Relaxed surfaces of NiTiO3 (R3c)

Miller indices refer to the conventional cell with roughly a = 5.0 Å, c = 13.7 Å. A slab's termination, or an adsorbate's site, needn't be the most stable one. Unless it was free, the lattice is the bulk crystal's, which may come from another functional.

A (01-15) slab (10 Ni, 30 O and 10 Ti atoms), relaxed in r2SCAN+U with the first 20 atoms held:
50
Lattice="5.0347 0 0 2.5173 8.6032 0 0 0 26.0984" pbc="T T F"
O 1.651 0.928 10.851
Ni 2.517 6.187 11.308
Ti 2.517 2.801 11.397
O 3.484 4.389 11.383
O 6.868 8.117 11.747
O 5.901 3.388 12.018
Ni 2.517 0.044 12.475
Ti 5.035 5.262 12.564
O 4.068 6.849 12.55
O 3.202 1.974 12.914
O 6.685 5.848 13.185
Ni 5.035 2.504 13.642
O 0.966 0.706 13.717
Ti 2.517 7.722 13.731
O 4.35 4.434 14.081
O 5.901 8.308 14.352
Ni 2.517 4.964 14.809
Ti 2.517 1.579 14.898
O 1.551 3.166 14.884
O 3.202 6.894 15.248
O 2.657 2.625 7.177
O 6.501 5.739 7.765
Ti 2.495 4.087 8.041
Ni 2.373 7.445 7.962
O 0.61 0.579 8.34
O 4.19 4.676 8.536
Ni 2.406 1.338 8.786
O 5.813 8.064 8.907
Ti 5.074 6.329 9.083
O 1.771 3.244 9.553
O 3.356 6.986 9.658
Ti 5.08 0.422 10.091
Ni 4.986 3.716 10.144
O 4.001 1.967 10.188
O 5.728 5.652 10.65
O 4.119 2.154 15.602
Ni 5.031 7.283 15.746
Ti 5.07 4.01 16.057
O 6.007 5.619 16.127
O 1.684 0.713 16.427
O 3.401 4.618 16.758
Ni 4.868 1.359 17.241
O 6.523 8.044 17.242
O 5.707 3.114 17.52
Ti 2.543 6.297 17.45
Ti 2.526 0.164 17.983
Ni 2.442 3.563 18.231
O 3.886 7.392 18.283
O 3.2 1.776 18.525
O 1.979 5.388 18.774
